Relaxed crystal structures

TaCuP2 (I-42d), relaxed in r2SCAN:
{"group": "I-42d", "cell": {"a": 5.444, "c": 10.798}, "sites": [["Cu", "4a", 0, 0, 0], ["Ta", "4b", 0, 0, 0.5], ["P", "8d", 0.2371, 0.25, 0.125]]}
